Relaxed surfaces of Ca5Al2Sb6 (Pbam)

Miller indices refer to the conventional cell with roughly a = 12.1 Å, b = 14.1 Å, c = 4.5 Å. A slab's termination, or an adsorbate's site, needn't be the most stable one. Unless it was free, the lattice is the bulk crystal's, which may come from another functional.

A (110) slab (4 Al, 10 Ca and 12 Sb atoms), relaxed in r2SCAN:
26
Lattice="4.4705 0 0 0 18.5813 0 0 0 23.4282" pbc="T T F"
Sb 2.235 12.247 7.96
Al 2.235 0.503 8.129
Sb 2.235 3.102 8.088
Sb 0 17.676 8.465
Ca 0 5.474 8.626
Ca 0 9.997 8.604
Ca 0 14.395 8.922
Sb 2.235 7.705 9.252
Ca 0 2.004 10.219
Al 2.235 12.241 10.647
Sb 2.235 14.915 11.219
Ca 0 7.878 11.714
Sb 0 11.036 11.653
Ca 0 17.169 11.714
Sb 0 4.721 11.775
Sb 2.235 0.842 12.209
Al 2.235 3.515 12.782
Ca 0 13.752 13.209
Sb 2.235 8.051 14.176
Ca 0 1.361 14.506
Ca 0 5.759 14.824
Ca 0 10.282 14.802
Sb 0 16.661 14.963
Sb 2.235 12.654 15.34
Al 2.235 15.254 15.299
Sb 2.235 3.509 15.468

A (110) slab with CO added as an adsorbate (8 Al, 1 C, 20 Ca, 1 O and 24 Sb atoms), relaxed in r2SCAN with the first 28 atoms held:
54
Lattice="8.941 0 0 0 18.5813 0 0 0 23.4282" pbc="T T F"
Sb 2.235 12.247 6.71
Sb 6.706 12.247 6.71
Sb 2.235 3.102 6.838
Sb 6.706 3.102 6.838
Al 2.235 0.503 6.879
Al 6.706 0.503 6.879
Sb 0 17.676 7.215
Sb 4.471 17.676 7.215
Ca 0 5.474 7.376
Ca 4.471 5.474 7.376
Ca 0 9.997 7.354
Ca 4.471 9.997 7.354
Ca 0 14.395 7.672
Ca 4.471 14.395 7.672
Sb 2.235 7.705 8.002
Sb 6.706 7.705 8.002
Ca 0 2.004 8.969
Ca 4.471 2.004 8.969
Al 2.235 12.241 9.397
Al 6.706 12.241 9.397
Sb 2.235 14.915 9.969
Sb 6.706 14.915 9.969
Sb 0 11.036 10.403
Sb 4.471 11.036 10.403
Ca 0 7.878 10.464
Ca 4.471 7.878 10.464
Ca 0 17.169 10.464
Ca 4.471 17.169 10.464
Sb 0.001 4.717 10.532
Sb 4.47 4.717 10.532
Sb 2.235 0.841 10.961
Sb 6.706 0.842 10.956
Al 2.235 3.515 11.537
Al 6.706 3.514 11.531
Ca 0.006 13.759 11.977
Ca 4.465 13.759 11.977
Sb 2.235 8.043 12.93
Sb 6.706 8.049 12.931
Ca 0 1.361 13.252
Ca 4.47 1.361 13.252
Ca 0.001 5.754 13.579
Ca 4.47 5.754 13.579
Ca 0.018 10.278 13.556
Ca 4.452 10.278 13.556
Sb 4.472 16.647 13.695
Sb 8.939 16.647 13.695
Sb 6.706 12.599 13.96
Sb 2.235 12.648 14.12
Al 2.235 15.241 14.054
Sb 2.235 3.506 14.228
Sb 6.706 3.506 14.223
Al 6.706 15.243 14.166
C 6.706 15.132 16.182
O 6.706 15.023 17.312

A (110) slab (8 Al, 20 Ca and 24 Sb atoms), relaxed in HSE06+D4 with the first 28 atoms held:
52
Lattice="8.941 0 0 0 18.5813 0 0 0 23.4282" pbc="T T F"
Sb 2.235 12.247 6.71
Sb 6.706 12.247 6.71
Sb 2.235 3.102 6.838
Sb 6.706 3.102 6.838
Al 2.235 0.503 6.879
Al 6.706 0.503 6.879
Sb 0 17.676 7.215
Sb 4.471 17.676 7.215
Ca 0 5.474 7.376
Ca 4.471 5.474 7.376
Ca 0 9.997 7.354
Ca 4.471 9.997 7.354
Ca 0 14.395 7.672
Ca 4.471 14.395 7.672
Sb 2.235 7.705 8.002
Sb 6.706 7.705 8.002
Ca 0 2.004 8.969
Ca 4.471 2.004 8.969
Al 2.235 12.241 9.397
Al 6.706 12.241 9.397
Sb 2.235 14.915 9.969
Sb 6.706 14.915 9.969
Sb 0 11.036 10.403
Sb 4.471 11.036 10.403
Ca 0 7.878 10.464
Ca 4.471 7.878 10.464
Ca 0 17.169 10.464
Ca 4.471 17.169 10.464
Sb 0 4.73 10.49
Sb 4.471 4.73 10.49
Sb 2.235 0.847 10.901
Sb 6.706 0.847 10.901
Al 2.235 3.521 11.437
Al 6.706 3.521 11.437
Ca 0 13.753 11.893
Ca 4.471 13.753 11.893
Sb 2.235 8.079 12.863
Sb 6.706 8.079 12.863
Ca 0 1.379 13.175
Ca 4.471 1.379 13.175
Ca 0 5.793 13.515
Ca 4.471 5.793 13.515
Ca 0 10.298 13.527
Ca 4.471 10.298 13.527
Sb 0 16.688 13.638
Sb 4.471 16.688 13.638
Sb 2.235 12.671 13.945
Sb 6.706 12.671 13.945
Al 2.235 15.271 13.888
Al 6.706 15.271 13.888
Sb 2.235 3.536 14.118
Sb 6.706 3.536 14.118
